Relaxed structures from a DFT study of Zn on Cu's site at the 1/2⟨110⟩ 60° dislocation in Cu (Fm-3m)

They can include metastable forms and reference structures, such as a clean host or a free molecule. Learned potentials proposed many of the starting structures, and made any amorphous part.

The defect in the dipole's cell (Cu629Zn), relaxed in PBEsol with the first 423 atoms held:
630
Lattice="38.3183 0 -0.6299 1.134 24.7042 0.6525 0 0 7.559" pbc="T T T"
Cu 37.302 9.267 -0.253
Cu 34.447 11.239 -0.177
Cu 25.798 4.902 -0.086
Cu 21.376 4.965 -0.121
Cu 16.905 5.121 -0.135
Cu 22.924 6.986 -0.073
Cu 27.272 6.958 -0.053
Cu 31.613 7.018 -0.056
Cu 18.603 7.118 -0.092
Cu 35.933 7.139 -0.117
Cu 33.022 9.123 -0.106
Cu 36.321 1.027 0.007
Cu 33.232 2.956 -0.027
Cu 37.722 3.107 0.033
Cu 30.205 4.933 -0.049
Cu 34.618 5.036 -0.019
Cu 24.434 9.028 -0.037
Cu 28.729 9.04 -0.048
Cu 20.152 9.137 -0.045
Cu 1.882 7.311 0.271
Cu 36.044 23.65 0.636
Cu 2.519 1.179 0.718
Cu 0.779 5.183 0.729
Cu 37.773 19.651 0.664
Cu 39.147 21.733 0.676
Cu 3.948 3.23 0.837
Cu 36.519 17.538 0.844
Cu 7.054 1.239 0.867
Cu 38.01 13.446 0.908
Cu 16.083 1.089 0.986
Cu 11.574 1.232 0.953
Cu 8.514 3.272 1.002
Cu 5.376 5.264 1.049
Cu 36.582 11.314 0.997
Cu 17.604 3.058 1.067
Cu 13.071 3.241 1.051
Cu 19.151 5.034 1.129
Cu 14.624 5.216 1.125
Cu 9.965 5.306 1.124
Cu 38.073 7.225 1.056
Cu 35.164 9.186 1.094
Cu 34.068 0.947 1.237
Cu 23.59 4.921 1.154
Cu 28.002 4.907 1.194
Cu 32.408 4.977 1.225
Cu 20.756 7.04 1.176
Cu 25.098 6.959 1.198
Cu 29.444 6.98 1.209
Cu 33.777 7.071 1.185
Cu 16.478 7.215 1.163
Cu 8.213 7.37 1.197
Cu 12.332 7.409 1.169
Cu 26.582 9.021 1.222
Cu 22.288 9.067 1.22
Cu 30.876 9.075 1.191
Cu 18.027 9.23 1.212
Cu 13.807 9.441 1.219
Cu 9.595 9.493 1.25
Cu 32.311 11.181 1.15
Cu 35.471 3.026 1.258
Cu 36.843 5.107 1.274
Cu 5.38 9.435 1.33
Cu 19.519 11.247 1.256
Cu 6.79 11.538 1.327
Cu 15.279 11.455 1.26
Cu 11.032 11.574 1.276
Cu 16.753 13.47 1.3
Cu 8.23 13.638 1.325
Cu 12.496 13.624 1.302
Cu 9.696 15.72 1.333
Cu 13.987 15.659 1.337
Cu 6.839 17.767 1.347
Cu 3.883 19.775 1.335
Cu 2.234 23.81 1.326
Cu 4.005 7.338 1.35
Cu 2.533 11.462 1.442
Cu 3.964 13.57 1.393
Cu 1.111 15.571 1.445
Cu 5.401 15.675 1.358
Cu 2.503 17.683 1.365
Cu 15.524 17.684 1.382
Cu 11.186 17.778 1.36
Cu 8.288 19.837 1.367
Cu 12.703 19.811 1.406
Cu 5.296 21.849 1.355
Cu 9.753 21.882 1.421
Cu 6.732 23.905 1.412
Cu 1.119 9.351 1.524
Cu 14.21 21.822 1.469
Cu 15.713 23.815 1.548
Cu 11.227 23.913 1.505
Cu 0.26 1.11 1.93
Cu 36.899 21.653 1.904
Cu 38.3 23.733 1.927
Cu 1.669 3.186 1.986
Cu 38.663 17.619 2.031
Cu 4.785 1.219 2.052
Cu 9.318 1.248 2.18
Cu 13.827 1.177 2.232
Cu 6.231 3.251 2.2
Cu 3.078 5.236 2.17
Cu 38.716 11.397 2.162
Cu 37.29 15.494 2.156
Cu 15.343 3.156 2.32
Cu 10.794 3.279 2.294
Cu 37.302 9.267 2.267
Cu 34.447 11.239 2.343
Cu 35.876 13.363 2.262
Cu 25.798 4.902 2.434
Cu 21.376 4.965 2.399
Cu 16.905 5.121 2.384
Cu 7.662 5.286 2.365
Cu 12.299 5.29 2.387
Cu 22.924 6.986 2.447
Cu 18.603 7.118 2.427
Cu 35.933 7.139 2.403
Cu 14.389 7.326 2.424
Cu 10.282 7.41 2.438
Cu 33.022 9.123 2.414
Cu 36.321 1.027 2.526
Cu 33.232 2.956 2.492
Cu 30.205 4.933 2.47
Cu 34.618 5.036 2.501
Cu 27.272 6.958 2.466
Cu 31.613 7.018 2.463
Cu 6.117 7.343 2.503
Cu 24.434 9.028 2.483
Cu 28.729 9.04 2.472
Cu 20.152 9.137 2.475
Cu 15.915 9.339 2.473
Cu 7.49 9.461 2.54
Cu 11.7 9.499 2.49
Cu 17.398 11.351 2.517
Cu 13.156 11.537 2.525
Cu 37.722 3.107 2.552
Cu 4.665 11.505 2.634
Cu 8.911 11.566 2.556
Cu 6.098 13.609 2.611
Cu 10.362 13.648 2.569
Cu 14.627 13.561 2.56
Cu 16.121 15.583 2.602
Cu 7.548 15.706 2.6
Cu 11.843 15.705 2.593
Cu 4.669 17.732 2.61
Cu 13.359 17.744 2.632
Cu 9.011 17.784 2.611
Cu 1.675 19.72 2.579
Cu 6.086 19.815 2.609
Cu 10.493 19.836 2.647
Cu 3.066 21.799 2.589
Cu 7.524 21.876 2.647
Cu 4.482 23.87 2.623
Cu 3.256 9.406 2.669
Cu 1.828 13.517 2.715
Cu 3.254 15.63 2.651
Cu 14.919 19.76 2.68
Cu 16.449 21.751 2.742
Cu 11.98 21.866 2.709
Cu 8.982 23.918 2.724
Cu 1.882 7.311 2.79
Cu 13.468 23.881 2.791
Cu 2.519 1.179 3.238
Cu 0.779 5.183 3.249
Cu 37.773 19.651 3.183
Cu 39.147 21.733 3.195
Cu 36.044 23.65 3.156
Cu 7.054 1.239 3.387
Cu 3.948 3.23 3.357
Cu 38.01 13.446 3.427
Cu 36.519 17.538 3.364
Cu 16.083 1.089 3.505
Cu 11.574 1.232 3.472
Cu 8.514 3.272 3.521
Cu 36.582 11.314 3.517
Cu 17.604 3.058 3.587
Cu 13.071 3.241 3.571
Cu 19.151 5.034 3.649
Cu 14.624 5.216 3.644
Cu 5.376 5.264 3.569
Cu 9.965 5.306 3.644
Cu 38.073 7.225 3.576
Cu 35.164 9.186 3.614
Cu 23.59 4.921 3.674
Cu 28.002 4.907 3.713
Cu 32.408 4.977 3.744
Cu 20.756 7.04 3.696
Cu 25.098 6.959 3.718
Cu 29.444 6.98 3.729
Cu 33.777 7.071 3.705
Cu 16.478 7.215 3.683
Cu 8.213 7.37 3.717
Cu 12.332 7.409 3.689
Cu 26.582 9.021 3.741
Cu 22.288 9.067 3.739
Cu 30.876 9.075 3.711
Cu 18.027 9.23 3.732
Cu 13.807 9.441 3.739
Cu 32.311 11.181 3.669
Cu 34.068 0.947 3.757
Cu 35.471 3.026 3.777
Cu 36.843 5.107 3.793
Cu 5.38 9.435 3.849
Cu 9.595 9.493 3.769
Cu 19.519 11.247 3.776
Cu 6.79 11.538 3.847
Cu 15.279 11.455 3.779
Cu 11.032 11.574 3.796
Cu 16.753 13.47 3.819
Cu 8.23 13.638 3.844
Cu 12.496 13.624 3.822
Cu 2.234 23.81 3.846
Cu 4.005 7.338 3.87
Cu 3.964 13.57 3.913
Cu 5.401 15.675 3.878
Cu 9.696 15.72 3.853
Cu 13.987 15.659 3.857
Cu 2.503 17.683 3.885
Cu 15.524 17.684 3.902
Cu 6.839 17.767 3.866
Cu 11.186 17.778 3.88
Cu 3.883 19.775 3.854
Cu 8.288 19.837 3.887
Cu 12.703 19.811 3.925
Cu 5.296 21.849 3.875
Cu 9.753 21.882 3.941
Cu 6.732 23.905 3.932
Cu 1.119 9.351 4.043
Cu 2.533 11.462 3.961
Cu 1.111 15.571 3.965
Cu 14.21 21.822 3.989
Cu 11.227 23.913 4.024
Cu 15.713 23.815 4.068
Cu 0.26 1.11 4.449
Cu 36.899 21.653 4.424
Cu 38.3 23.733 4.447
Cu 1.669 3.186 4.505
Cu 38.663 17.619 4.55
Cu 4.785 1.219 4.571
Cu 9.318 1.248 4.7
Cu 6.231 3.251 4.719
Cu 3.078 5.236 4.69
Cu 38.716 11.397 4.681
Cu 37.29 15.494 4.676
Cu 13.827 1.177 4.751
Cu 15.343 3.156 4.84
Cu 10.794 3.279 4.814
Cu 37.302 9.267 4.786
Cu 35.876 13.363 4.781
Cu 21.376 4.965 4.919
Cu 16.905 5.121 4.904
Cu 7.662 5.286 4.885
Cu 12.299 5.29 4.907
Cu 18.603 7.118 4.947
Cu 35.933 7.139 4.922
Cu 14.389 7.326 4.943
Cu 33.022 9.123 4.934
Cu 34.447 11.239 4.862
Cu 36.321 1.027 5.046
Cu 33.232 2.956 5.012
Cu 25.798 4.902 4.953
Cu 30.205 4.933 4.99
Cu 34.618 5.036 5.02
Cu 22.924 6.986 4.966
Cu 27.272 6.958 4.986
Cu 31.613 7.018 4.983
Cu 6.117 7.343 5.022
Cu 10.282 7.41 4.958
Cu 24.434 9.028 5.003
Cu 28.729 9.04 4.992
Cu 20.152 9.137 4.994
Cu 15.915 9.339 4.992
Cu 11.7 9.499 5.01
Cu 17.398 11.351 5.037
Cu 13.156 11.537 5.045
Cu 37.722 3.107 5.072
Cu 7.49 9.461 5.06
Cu 8.911 11.566 5.076
Cu 6.098 13.609 5.131
Cu 10.362 13.648 5.089
Cu 14.627 13.561 5.08
Cu 16.121 15.583 5.122
Cu 7.548 15.706 5.12
Cu 11.843 15.705 5.113
Cu 4.669 17.732 5.129
Cu 9.011 17.784 5.13
Cu 1.675 19.72 5.099
Cu 6.086 19.815 5.129
Cu 3.066 21.799 5.109
Cu 4.482 23.87 5.142
Cu 3.256 9.406 5.188
Cu 4.665 11.505 5.153
Cu 1.828 13.517 5.234
Cu 3.254 15.63 5.17
Cu 13.359 17.744 5.151
Cu 10.493 19.836 5.167
Cu 14.919 19.76 5.199
Cu 7.524 21.876 5.167
Cu 11.98 21.866 5.229
Cu 8.982 23.918 5.244
Cu 1.882 7.311 5.31
Cu 16.449 21.751 5.262
Cu 13.468 23.881 5.311
Cu 37.773 19.651 5.703
Cu 39.147 21.733 5.715
Cu 36.044 23.65 5.675
Cu 2.519 1.179 5.758
Cu 0.779 5.183 5.768
Cu 7.054 1.239 5.907
Cu 3.948 3.23 5.877
Cu 38.01 13.446 5.947
Cu 36.519 17.538 5.883
Cu 16.083 1.089 6.025
Cu 11.574 1.232 5.992
Cu 8.514 3.272 6.041
Cu 36.582 11.314 6.036
Cu 17.604 3.058 6.107
Cu 13.071 3.241 6.09
Cu 5.376 5.264 6.088
Cu 38.073 7.225 6.096
Cu 35.164 9.186 6.133
Cu 23.59 4.921 6.194
Cu 28.002 4.907 6.233
Cu 19.151 5.034 6.168
Cu 14.624 5.216 6.164
Cu 9.965 5.306 6.164
Cu 20.756 7.04 6.215
Cu 25.098 6.959 6.237
Cu 29.444 6.98 6.249
Cu 33.777 7.071 6.224
Cu 16.478 7.215 6.202
Cu 8.213 7.37 6.236
Cu 12.332 7.409 6.209
Cu 30.876 9.075 6.231
Cu 32.311 11.181 6.189
Cu 34.068 0.947 6.277
Cu 35.471 3.026 6.297
Cu 32.408 4.977 6.264
Cu 36.843 5.107 6.313
Cu 26.582 9.021 6.261
Cu 22.288 9.067 6.259
Cu 18.027 9.23 6.251
Cu 13.807 9.441 6.258
Cu 9.595 9.493 6.289
Cu 19.519 11.247 6.296
Cu 15.279 11.455 6.299
Cu 11.032 11.574 6.316
Cu 16.753 13.47 6.339
Cu 12.496 13.624 6.342
Cu 4.005 7.338 6.389
Cu 5.38 9.435 6.369
Cu 6.79 11.538 6.367
Cu 3.964 13.57 6.433
Cu 8.23 13.638 6.364
Cu 5.401 15.675 6.397
Cu 9.696 15.72 6.373
Cu 13.987 15.659 6.377
Cu 2.503 17.683 6.404
Cu 15.524 17.684 6.422
Cu 6.839 17.767 6.386
Cu 11.186 17.778 6.4
Cu 3.883 19.775 6.374
Cu 8.288 19.837 6.406
Cu 12.703 19.811 6.445
Cu 5.296 21.849 6.395
Cu 2.234 23.81 6.365
Cu 2.533 11.462 6.481
Cu 1.111 15.571 6.484
Cu 14.21 21.822 6.509
Cu 9.753 21.882 6.461
Cu 6.732 23.905 6.452
Cu 11.227 23.913 6.544
Cu 1.119 9.351 6.563
Cu 15.713 23.815 6.588
Cu 36.899 21.653 6.944
Cu 0.26 1.11 6.969
Cu 1.669 3.186 7.025
Cu 38.3 23.733 6.966
Cu 4.785 1.219 7.091
Cu 38.663 17.619 7.07
Cu 9.318 1.248 7.22
Cu 6.231 3.251 7.239
Cu 3.078 5.236 7.209
Cu 38.716 11.397 7.201
Cu 37.29 15.494 7.196
Cu 13.827 1.177 7.271
Cu 10.794 3.279 7.334
Cu 35.876 13.363 7.301
Cu 15.343 3.156 7.359
Cu 7.662 5.286 7.405
Cu 12.299 5.29 7.426
Cu 6.117 7.343 7.542
Cu 14.389 7.326 7.463
Cu 10.282 7.41 7.478
Cu 15.915 9.339 7.512
Cu 11.7 9.499 7.53
Cu 7.49 9.461 7.58
Cu 17.398 11.351 7.556
Cu 13.156 11.537 7.565
Cu 8.911 11.566 7.595
Cu 10.362 13.648 7.61
Cu 14.627 13.561 7.599
Cu 16.121 15.583 7.641
Cu 7.548 15.706 7.64
Cu 11.843 15.705 7.633
Cu 4.669 17.732 7.649
Cu 1.675 19.72 7.619
Cu 6.086 19.815 7.648
Cu 3.066 21.799 7.628
Cu 3.256 9.406 7.708
Cu 4.665 11.505 7.673
Cu 6.098 13.609 7.651
Cu 3.254 15.63 7.69
Cu 13.359 17.744 7.671
Cu 9.011 17.784 7.651
Cu 10.493 19.836 7.686
Cu 14.919 19.76 7.72
Cu 7.524 21.876 7.688
Cu 11.98 21.866 7.75
Cu 4.482 23.87 7.662
Cu 1.828 13.517 7.754
Cu 16.449 21.751 7.781
Cu 8.982 23.918 7.763
Cu 13.468 23.881 7.83
Cu 18.338 0.993 -0.262
Cu 27.319 0.824 -0.156
Cu 22.831 0.851 -0.23
Cu 19.851 2.971 -0.183
Cu 31.82 0.884 -0.057
Cu 24.317 2.869 -0.147
Cu 28.772 2.869 -0.083
Cu 30.177 11.139 -0.064
Cu 31.609 13.243 -0.092
Cu 25.912 11.089 -0.016
Cu 21.645 11.161 -0.004
Cu 23.115 13.188 0.03
Cu 27.362 13.174 -0.006
Cu 28.78 15.282 0.006
Cu 30.156 17.397 0.031
Cu 24.568 15.231 0.062
Cu 20.354 15.377 0.083
Cu 25.976 17.318 0.118
Cu 21.872 17.393 0.132
Cu 23.99 19.439 0.176
Cu 28.67 19.459 0.207
Cu 25.502 21.466 0.276
Cu 22.473 23.549 0.329
Cu 33.242 19.514 0.436
Cu 30.084 21.496 0.38
Cu 26.985 23.493 0.388
Cu 31.524 23.53 0.525
Cu 34.639 21.572 0.59
Cu 20.587 0.909 1.011
Cu 35.156 15.408 1.003
Cu 25.073 0.824 1.06
Cu 22.087 2.906 1.091
Cu 26.544 2.857 1.143
Cu 33.742 13.292 1.094
Cu 29.569 0.842 1.157
Cu 31.001 2.902 1.207
Cu 28.044 11.105 1.226
Cu 29.482 13.208 1.219
Cu 30.893 15.309 1.209
Cu 32.268 17.402 1.164
Cu 23.778 11.106 1.253
Cu 25.24 13.16 1.276
Cu 20.992 13.263 1.296
Cu 26.675 15.244 1.301
Cu 22.46 15.28 1.336
Cu 18.243 15.486 1.345
Cu 28.054 17.374 1.349
Cu 23.923 17.319 1.386
Cu 19.79 17.5 1.393
Cu 26.349 19.434 1.444
Cu 21.679 19.505 1.434
Cu 17.145 19.687 1.429
Cu 30.944 19.481 1.534
Cu 23.228 21.488 1.511
Cu 18.697 21.661 1.491
Cu 27.795 21.472 1.57
Cu 24.725 23.505 1.611
Cu 20.218 23.631 1.574
Cu 29.252 23.504 1.707
Cu 32.364 21.517 1.75
Cu 35.529 19.576 1.855
Cu 33.786 23.577 1.852
Cu 34.392 17.446 2.24
Cu 22.83 0.852 2.29
Cu 18.338 0.993 2.257
Cu 19.851 2.971 2.336
Cu 27.319 0.822 2.364
Cu 24.317 2.869 2.373
Cu 28.772 2.868 2.436
Cu 31.609 13.243 2.428
Cu 33.02 15.344 2.381
Cu 31.819 0.883 2.463
Cu 25.912 11.09 2.504
Cu 30.177 11.138 2.456
Cu 21.645 11.161 2.516
Cu 23.115 13.189 2.549
Cu 27.362 13.175 2.514
Cu 28.781 15.283 2.525
Cu 18.872 13.364 2.559
Cu 24.569 15.233 2.581
Cu 20.353 15.376 2.602
Cu 25.977 17.329 2.632
Cu 30.155 17.398 2.551
Cu 21.869 17.391 2.652
Cu 17.672 17.601 2.65
Cu 24.016 19.441 2.689
Cu 28.655 19.458 2.719
Cu 19.394 19.598 2.692
Cu 25.508 21.462 2.788
Cu 20.958 21.565 2.758
Cu 22.472 23.55 2.848
Cu 17.963 23.727 2.822
Cu 30.08 21.492 2.9
Cu 26.984 23.493 2.908
Cu 33.245 19.514 2.956
Cu 31.522 23.528 3.045
Cu 34.639 21.572 3.11
Cu 20.587 0.909 3.531
Cu 35.156 15.408 3.523
Cu 25.073 0.825 3.58
Cu 22.087 2.907 3.611
Cu 33.741 13.292 3.614
Cu 29.569 0.841 3.676
Cu 26.544 2.857 3.662
Cu 31.001 2.901 3.727
Cu 28.044 11.105 3.745
Cu 29.482 13.207 3.739
Cu 30.893 15.31 3.729
Cu 32.269 17.402 3.684
Cu 23.778 11.106 3.773
Cu 25.24 13.161 3.796
Cu 20.992 13.263 3.816
Cu 26.675 15.246 3.818
Cu 22.46 15.28 3.855
Cu 18.243 15.486 3.864
Cu 23.923 17.32 3.902
Cu 28.055 17.375 3.867
Cu 19.79 17.5 3.914
Cu 26.348 19.434 3.944
Cu 21.679 19.505 3.949
Cu 17.145 19.687 3.949
Cu 23.228 21.489 4.027
Cu 18.697 21.661 4.011
Cu 30.946 19.481 4.05
Cu 27.796 21.472 4.087
Cu 24.725 23.507 4.128
Cu 20.218 23.631 4.094
Cu 29.251 23.504 4.227
Cu 32.366 21.518 4.27
Cu 35.529 19.576 4.375
Cu 33.787 23.577 4.372
Cu 22.831 0.851 4.81
Cu 18.338 0.993 4.777
Cu 34.392 17.446 4.76
Cu 27.319 0.824 4.883
Cu 24.317 2.869 4.893
Cu 19.851 2.971 4.856
Cu 31.609 13.243 4.947
Cu 33.02 15.344 4.9
Cu 31.82 0.884 4.982
Cu 28.772 2.869 4.956
Cu 25.912 11.089 5.023
Cu 30.177 11.138 4.975
Cu 21.645 11.161 5.035
Cu 27.361 13.175 5.033
Cu 28.78 15.283 5.043
Cu 23.115 13.188 5.069
Cu 18.873 13.365 5.078
Cu 24.568 15.232 5.101
Cu 20.354 15.377 5.122
Cu 25.977 17.32 5.146
Cu 30.157 17.397 5.07
Cu 21.871 17.393 5.171
Cu 17.672 17.601 5.17
Cu 23.99 19.44 5.203
Cu 28.671 19.458 5.234
Cu 19.395 19.598 5.212
Cu 25.502 21.468 5.301
Cu 20.958 21.564 5.278
Cu 17.963 23.727 5.341
Cu 30.086 21.496 5.418
Cu 22.473 23.55 5.368
Cu 26.985 23.494 5.427
Cu 33.242 19.515 5.476
Cu 34.64 21.572 5.629
Cu 31.525 23.53 5.564
Cu 35.156 15.408 6.042
Cu 25.073 0.825 6.1
Cu 20.587 0.908 6.05
Cu 22.087 2.906 6.13
Cu 33.742 13.292 6.133
Cu 29.571 0.843 6.196
Cu 26.544 2.858 6.182
Cu 31.001 2.902 6.246
Cu 30.892 15.309 6.249
Cu 32.269 17.402 6.204
Cu 23.778 11.105 6.292
Cu 28.044 11.106 6.265
Cu 25.24 13.159 6.316
Cu 29.482 13.208 6.258
Cu 20.991 13.262 6.335
Cu 26.674 15.244 6.339
Cu 22.459 15.278 6.375
Cu 18.243 15.486 6.384
Cu 23.924 17.317 6.424
Cu 28.059 17.368 6.386
Cu 19.79 17.5 6.433
Zn 26.346 19.436 6.475
Cu 21.677 19.505 6.471
Cu 17.146 19.687 6.468
Cu 23.227 21.488 6.548
Cu 18.697 21.66 6.531
Cu 30.942 19.481 6.571
Cu 27.808 21.48 6.609
Cu 24.727 23.505 6.649
Cu 20.219 23.631 6.613
Cu 29.256 23.51 6.746
Cu 32.366 21.518 6.79
Cu 35.529 19.576 6.895
Cu 33.787 23.577 6.891
Cu 34.392 17.446 7.28
Cu 33.02 15.344 7.42
Cu 18.873 13.365 7.598
Cu 17.672 17.601 7.69
Cu 19.395 19.598 7.732
Cu 20.958 21.564 7.798
Cu 17.964 23.727 7.861
